Relaxed structures: P63/mmc Pr(0001) on P63/mmc Mo2GaC(0001)

9 cells of Pr(0001) on 13 of Mo2GaC(0001), with [2-1-10] along [7-5-20]; the film is strained by −1.8% and −1.8% in the plane and +2.4% along its normal. The learned potential PET-MAD placed the film on the substrate, for up to three pairs of terminations. DFT then relaxed up to 6 Å on each side of the interface, with the rest of the substrate held and the rest of the film rigid, and the same atoms of each slab alone.

The interface (C26Ga26Mo52Pr36), relaxed in r2SCAN+rVV10:
140
Lattice="-3.0461 10.5521 0 -7.6153 -7.9141 0 0 0 35.84" pbc="T T F"
Ga -7.613 -6.152 6.779
Ga -6.09 -3.514 6.779
Ga -7.613 -0.876 6.779
Ga -4.567 -0.876 6.779
Ga -1.52 -0.876 6.779
Ga -9.136 1.762 6.779
Ga -6.09 1.762 6.779
Ga -3.044 1.762 6.779
Ga -7.613 4.4 6.779
Ga -4.566 4.4 6.779
Ga -1.52 4.4 6.779
Ga -6.09 7.038 6.779
Ga -3.044 7.038 6.779
Mo -7.613 -4.391 8.866
Mo -4.567 -4.391 8.866
Mo -9.136 -1.752 8.866
Mo -6.09 -1.753 8.866
Mo -3.044 -1.753 8.866
Mo -7.613 0.886 8.866
Mo -4.567 0.886 8.866
Mo -1.521 0.886 8.866
Mo -9.136 3.524 8.866
Mo -6.09 3.524 8.866
Mo -3.044 3.524 8.866
Mo -4.567 6.162 8.866
Mo -3.044 8.8 8.866
C -7.616 -7.909 10.029
C -6.093 -5.271 10.029
C -7.616 -2.633 10.029
C -4.569 -2.633 10.029
C -9.139 0.005 10.029
C -6.093 0.005 10.029
C -3.046 0.005 10.029
C -7.616 2.643 10.029
C -4.569 2.643 10.029
C -1.523 2.643 10.029
C -6.093 5.281 10.029
C -3.046 5.281 10.029
C -4.569 7.919 10.029
Mo -7.614 -6.151 11.211
Mo -6.09 -3.513 11.211
Mo -7.614 -0.875 11.211
Mo -4.567 -0.875 11.211
Mo -1.521 -0.875 11.211
Mo -9.137 1.763 11.211
Mo -6.09 1.763 11.211
Mo -3.044 1.764 11.211
Mo -7.614 4.402 11.211
Mo -4.567 4.402 11.211
Mo -1.521 4.402 11.211
Mo -6.09 7.04 11.211
Mo -3.044 7.04 11.211
Ga -7.615 -4.397 13.308
Ga -4.569 -4.397 13.308
Ga -9.138 -1.759 13.308
Ga -6.092 -1.759 13.308
Ga -3.046 -1.759 13.308
Ga -7.615 0.879 13.308
Ga -4.569 0.879 13.308
Ga -1.523 0.879 13.308
Ga -9.138 3.517 13.308
Ga -6.092 3.517 13.308
Ga -3.046 3.517 13.308
Ga -4.569 6.155 13.308
Ga -3.046 8.793 13.308
Mo -7.611 -6.17 15.415
Mo -6.09 -3.523 15.4
Mo -7.632 -0.871 15.393
Mo -4.551 -0.893 15.385
Mo -1.512 -0.882 15.433
Mo -9.148 1.749 15.428
Mo -6.094 1.74 15.364
Mo -3.021 1.75 15.367
Mo -7.642 4.377 15.379
Mo -4.577 4.408 15.363
Mo -1.522 4.417 15.377
Mo -6.097 7.038 15.395
Mo -3.056 7.052 15.412
C -6.059 -0.008 16.55
C -4.557 2.641 16.516
C -6.127 5.256 16.542
C -6.12 -5.276 16.602
C -4.567 -2.657 16.597
C -7.615 -2.608 16.576
C -9.13 0.003 16.632
C -3.026 -0.004 16.589
C -7.618 2.616 16.575
C -1.522 2.66 16.563
C -3.053 5.308 16.564
C -4.584 7.898 16.626
C -0.005 0.01 16.652
Mo -4.573 -4.435 17.729
Mo -7.643 -4.35 17.724
Mo -9.163 -1.761 17.747
Mo -6.078 -1.738 17.707
Mo -7.548 0.856 17.736
Mo -4.532 0.917 17.674
Mo -1.538 0.942 17.747
Mo -9.1 3.514 17.748
Mo -6.083 3.486 17.66
Mo -3.068 3.553 17.657
Mo -4.631 6.106 17.72
Mo -3.058 8.786 17.746
Mo -3.067 -1.752 17.751
Pr -6.848 -5.713 20.397
Pr -7.669 -2.201 20.432
Pr -1.744 -0.538 20.364
Pr -5.306 0.395 20.413
Pr -8.884 1.418 20.364
Pr -2.656 3.06 20.441
Pr -6.322 4.077 20.437
Pr -3.569 6.679 20.376
Pr -4.19 -3.065 20.45
Pr -5.482 -4.403 23.443
Pr -3.957 1.785 23.439
Pr -7.496 2.67 23.436
Pr -4.936 5.338 23.409
Pr -2.951 -1.73 23.477
Pr -6.494 -0.841 23.476
Pr -0.434 0.871 23.484
Pr -1.409 4.407 23.452
Pr -2.404 7.948 23.497
Pr -7.59 -4.837 26.537
Pr -5.052 -2.199 26.537
Pr -8.606 -1.32 26.537
Pr -2.513 0.439 26.537
Pr -6.067 1.319 26.537
Pr -9.621 2.198 26.537
Pr -3.529 3.956 26.537
Pr -7.083 4.836 26.537
Pr -4.544 7.474 26.537
Pr -5.564 -4.267 29.388
Pr -3.025 -1.629 29.388
Pr -6.579 -0.75 29.388
Pr -0.487 1.009 29.388
Pr -4.04 1.888 29.388
Pr -7.594 2.767 29.388
Pr -1.502 4.526 29.388
Pr -5.056 5.405 29.388
Pr -2.517 8.043 29.388

The strained slab of P63/mmc Pr(0001) alone (Pr36), relaxed in r2SCAN+rVV10:
36
Lattice="-3.0461 10.5521 0 -7.6153 -7.9141 0 0 0 22.4" pbc="T T F"
Pr -7.558 -4.209 6.63
Pr -5.014 -1.59 6.633
Pr -8.578 -0.709 6.608
Pr -2.488 1.048 6.608
Pr -6.033 1.942 6.628
Pr -9.59 2.811 6.629
Pr -3.493 4.568 6.635
Pr -7.058 5.442 6.607
Pr -4.509 8.097 6.63
Pr -5.525 -3.692 9.479
Pr -9.089 -2.798 9.501
Pr -2.993 -1.038 9.499
Pr -6.555 -0.173 9.477
Pr -10.093 0.707 9.477
Pr -0.464 1.59 9.477
Pr -4.003 2.466 9.479
Pr -7.563 3.354 9.498
Pr -5.037 5.987 9.477
Pr -7.511 -4.697 12.71
Pr -4.972 -2.059 12.71
Pr -8.526 -1.179 12.71
Pr -2.434 0.579 12.71
Pr -5.988 1.459 12.71
Pr -9.541 2.338 12.71
Pr -3.449 4.097 12.71
Pr -7.003 4.976 12.71
Pr -4.465 7.614 12.71
Pr -5.484 -4.127 15.562
Pr -2.946 -1.489 15.562
Pr -6.499 -0.61 15.562
Pr -0.407 1.149 15.562
Pr -3.961 2.028 15.562
Pr -7.515 2.907 15.562
Pr -1.422 4.666 15.562
Pr -4.976 5.546 15.562
Pr -2.438 8.184 15.562

The interface (C26Ga26Mo52Pr36), relaxed in r2SCAN+rVV10:
140
Lattice="-3.0461 10.5521 0 -7.6153 -7.9141 0 0 0 35.84" pbc="T T F"
Mo -7.612 -6.152 6.761
Mo -6.089 -3.514 6.761
Mo -7.612 -0.876 6.761
Mo -4.566 -0.876 6.761
Mo -1.52 -0.876 6.761
Mo -9.136 1.762 6.761
Mo -6.089 1.762 6.761
Mo -3.043 1.762 6.761
Mo -7.612 4.4 6.761
Mo -4.566 4.4 6.761
Mo -1.52 4.4 6.761
Mo -6.089 7.038 6.761
Mo -3.043 7.038 6.761
C -7.615 -7.91 7.854
C -6.092 -5.272 7.854
C -7.615 -2.634 7.854
C -4.569 -2.634 7.854
C -9.138 0.004 7.854
C -6.092 0.004 7.854
C -3.045 0.004 7.854
C -7.615 2.642 7.854
C -4.569 2.642 7.854
C -1.522 2.642 7.854
C -6.091 5.28 7.854
C -3.045 5.28 7.854
C -4.569 7.918 7.854
Mo -7.613 -4.395 9.091
Mo -4.567 -4.395 9.091
Mo -9.136 -1.757 9.091
Mo -6.09 -1.757 9.091
Mo -3.044 -1.757 9.091
Mo -7.613 0.881 9.091
Mo -4.567 0.881 9.091
Mo -1.521 0.881 9.091
Mo -9.136 3.519 9.091
Mo -6.09 3.519 9.091
Mo -3.044 3.519 9.091
Mo -4.567 6.157 9.091
Mo -3.044 8.795 9.091
Ga -7.615 -6.155 11.173
Ga -6.092 -3.517 11.173
Ga -7.615 -0.879 11.173
Ga -4.569 -0.879 11.173
Ga -1.523 -0.879 11.173
Ga -9.138 1.759 11.173
Ga -6.092 1.759 11.173
Ga -3.046 1.759 11.173
Ga -7.615 4.397 11.173
Ga -4.569 4.397 11.173
Ga -1.523 4.397 11.173
Ga -6.092 7.035 11.173
Ga -3.046 7.035 11.173
Mo -7.652 -4.401 13.211
Mo -4.552 -4.391 13.221
Mo -9.137 -1.747 13.231
Mo -9.144 3.5 13.219
Mo -4.572 6.132 13.248
Mo -6.082 -1.707 13.268
Mo -3.055 -1.745 13.284
Mo -7.561 0.893 13.265
Mo -4.541 0.873 13.343
Mo -1.55 0.858 13.287
Mo -6.049 3.499 13.284
Mo -3.066 3.484 13.294
Mo -3.062 8.789 13.251
C -6.13 -5.276 14.33
C -7.618 -7.898 14.425
C -7.626 -2.618 14.396
C -4.559 -2.642 14.419
C -9.112 0.024 14.404
C -7.584 2.634 14.431
C -1.508 2.611 14.443
C -6.085 5.278 14.444
C -3.05 5.251 14.432
C -4.592 7.87 14.434
C -6.069 0.022 14.514
C -3.06 -0.005 14.536
C -4.538 2.627 14.532
Mo -6.096 -3.537 15.473
Mo -9.137 1.758 15.526
Mo -7.655 4.412 15.493
Mo -1.497 4.404 15.532
Mo -7.594 -6.141 15.604
Mo -7.631 -0.866 15.591
Mo -1.499 -0.921 15.578
Mo -4.579 4.425 15.646
Mo -6.089 7.032 15.622
Mo -3.012 7.024 15.551
Mo -4.598 -0.937 15.704
Mo -6.081 1.79 15.689
Mo -2.988 1.764 15.726
Ga -5.977 -5.177 17.59
Ga -5.047 -2.856 17.741
Ga -9.032 -1.999 17.729
Ga -7.753 1.294 17.738
Ga -6.564 3.646 17.698
Ga -4.353 6.325 17.733
Ga -2.72 8.637 17.715
Ga -2.767 -1.896 17.808
Ga -1.352 0.376 17.811
Ga -1.24 3.021 17.788
Ga -4.27 0.634 17.876
Ga -3.955 3.195 17.914
Ga -6.507 -0.853 18.013
Pr -9.422 3.212 19.503
Pr -6.639 5.939 19.747
Pr -7.164 -3.54 20.01
Pr -5.884 2.127 20.236
Pr -4.603 -1.206 20.43
Pr -8.438 -0.285 20.42
Pr -2.384 1.622 20.389
Pr -3.194 4.976 20.362
Pr -4.217 8.71 20.465
Pr -7.743 -5.796 23.068
Pr -7.216 3.91 23.127
Pr -9.67 1.421 23.176
Pr -4.681 6.57 23.211
Pr -5.201 -3.227 23.279
Pr -8.775 -2.312 23.262
Pr -6.224 0.327 23.356
Pr -3.755 3.023 23.356
Pr -2.634 -0.471 23.487
Pr -5.773 -5.27 26.359
Pr -3.235 -2.632 26.359
Pr -6.789 -1.753 26.359
Pr -0.696 0.006 26.359
Pr -4.25 0.885 26.359
Pr -7.804 1.765 26.359
Pr -1.712 3.524 26.359
Pr -5.266 4.403 26.359
Pr -2.727 7.041 26.359
Pr -7.821 -5.861 29.21
Pr -5.282 -3.223 29.21
Pr -8.836 -2.344 29.21
Pr -2.744 -0.585 29.21
Pr -6.298 0.294 29.21
Pr -9.851 1.174 29.21
Pr -3.759 2.932 29.21
Pr -7.313 3.812 29.21
Pr -4.774 6.45 29.21
